Relaxed crystal structures

Hf2GeN (P63/mmc), relaxed in PBEsol:
{"group": "P6_3/mmc", "cell": {"a": 3.209, "c": 13.357}, "sites": [["Hf", "4f", "1/3", "2/3", 0.5933], ["Ge", "2c", "1/3", "2/3", 0.25], ["N", "2a", 0, 0, 0]]}
